Relaxed surfaces of Ti5Mo (P-1)

Miller indices refer to the conventional cell with roughly a = 2.9 Å, b = 5.4 Å, c = 6.9 Å, alpha = 77.2°, beta = 78.8°, gamma = 76.0°. A slab's termination, or an adsorbate's site, needn't be the most stable one. Unless it was free, the lattice is the bulk crystal's, which may come from another functional.

A (011) slab (3 Mo and 15 Ti atoms), relaxed in r2SCAN with the first 6 atoms held:
18
Lattice="2.8707 0 0 -0.0367 7.8005 0 0 0 26.0967" pbc="T T F"
Ti 2.692 1.51 11.853
Mo 1.893 6.784 11.926
Ti 1.131 4.258 11.998
Ti 2.654 5.598 14.111
Ti 1.16 0.341 14.177
Ti 2.5 2.884 14.243
Ti 1.351 6.451 7.412
Ti 2.676 1.611 7.541
Mo 0.58 4.119 7.577
Ti 1.165 0.21 9.602
Ti 1.378 2.896 9.629
Ti 2.676 5.464 9.686
Mo 0.358 1.692 16.432
Ti 1.158 4.256 16.356
Ti 2.393 6.885 16.6
Ti 1.15 0.61 18.549
Ti 2.456 3.101 18.534
Ti 0.918 5.603 18.678

A (1-10) slab (5 Mo and 25 Ti atoms), relaxed in r2SCAN:
30
Lattice="6.7305 0 0 1.8162 6.6879 0 0 0 24.2369" pbc="T T F"
Ti 4.838 2.022 7.384
Ti 6.669 4.554 7.682
Mo 3.425 0.02 7.842
Ti 1.978 2.172 7.794
Ti 1.845 6.667 7.793
Ti 3.734 4.499 7.981
Ti 6.65 2.285 9.531
Ti 1.714 4.568 9.772
Ti 1.756 0.103 9.894
Mo 5.186 0.119 9.88
Ti 3.676 2.358 9.943
Ti 5.473 4.653 10.18
Ti 1.67 2.311 11.863
Mo 0.219 0.201 12.118
Ti 3.584 0.201 12.118
Ti 3.493 4.673 12.075
Ti 5.492 2.417 12.162
Ti 7.315 4.779 12.374
Ti 3.512 2.437 14.057
Ti 5.413 0.299 14.343
Ti 5.309 4.732 14.294
Mo 1.983 0.283 14.357
Ti 7.271 2.522 14.465
Ti 2.335 4.805 14.706
Ti 5.25 2.591 16.256
Ti 0.41 0.423 16.444
Mo 3.744 0.382 16.394
Ti 7.007 4.918 16.443
Ti 2.316 2.535 16.555
Ti 4.147 5.068 16.853

A (11-1) slab (5 Mo and 25 Ti atoms), relaxed in r2SCAN:
30
Lattice="5.4785 0 0 -0.0091 8.0076 0 0 0 24.4493" pbc="T T F"
Ti 2.78 3.854 7.392
Ti 3.72 6.772 7.578
Ti 4.635 1.642 7.748
Mo 1.923 1.649 7.87
Ti 0.004 4.354 7.895
Ti 0.911 7.136 7.955
Ti 2.163 5.498 9.615
Ti 2.958 0.3 9.741
Mo 1.103 3.087 9.943
Ti 3.85 3.066 9.936
Ti 4.837 5.842 10.071
Ti 0.147 0.658 10.175
Ti 1.306 6.933 11.957
Ti 2.102 1.769 12.083
Mo 0.319 4.556 12.225
Ti 3.058 4.556 12.225
Ti 4.015 7.343 12.366
Ti 4.811 2.179 12.492
Ti 0.5 0.446 14.274
Ti 1.28 3.27 14.378
Ti 2.267 6.046 14.513
Mo 5.014 6.024 14.507
Ti 3.168 0.804 14.708
Ti 3.953 3.614 14.835
Ti 5.206 1.976 16.495
Ti 0.635 4.758 16.554
Mo 4.194 7.462 16.579
Ti 1.482 7.47 16.702
Ti 2.397 2.339 16.871
Ti 3.337 5.258 17.058

A (010) slab (6 Mo and 30 Ti atoms), relaxed in r2SCAN:
36
Lattice="2.8707 0 0 0.1347 13.5875 0 0 0 30.2118" pbc="T T F"
Ti 0.027 0.108 7.644
Ti 1.497 11.289 8.372
Ti 2.83 4.55 8.47
Ti 2.705 8.501 9.049
Ti 1.318 1.988 9.082
Mo 0.752 6.315 10.024
Mo 2.249 13.14 9.95
Ti 0.182 10.673 10.688
Ti 1.554 4.02 10.825
Ti 1.477 8.256 11.517
Ti 0.023 1.524 11.56
Ti 1.474 12.622 12.477
Ti 2.809 5.846 12.658
Ti 2.793 10.197 13.424
Ti 1.29 3.422 13.524
Ti 2.674 0.904 14.223
Ti 1.285 7.708 14.292
Mo 0.71 12.152 15.04
Mo 2.051 5.37 15.172
Ti 1.475 9.814 15.92
Ti 2.823 3.031 15.989
Ti 1.336 0.512 16.687
Ti 2.839 7.325 16.788
Ti 2.822 11.676 17.554
Ti 1.286 4.9 17.735
Ti 2.602 2.41 18.652
Ti 1.284 9.266 18.695
Ti 1.207 13.502 19.387
Ti 2.578 6.849 19.524
Mo 2.008 11.207 20.188
Mo 0.511 4.382 20.261
Ti 1.308 1.946 21.13
Ti 2.926 9.021 21.163
Ti 2.801 12.971 21.742
Ti 1.263 6.233 21.84
Ti 2.599 3.826 22.568
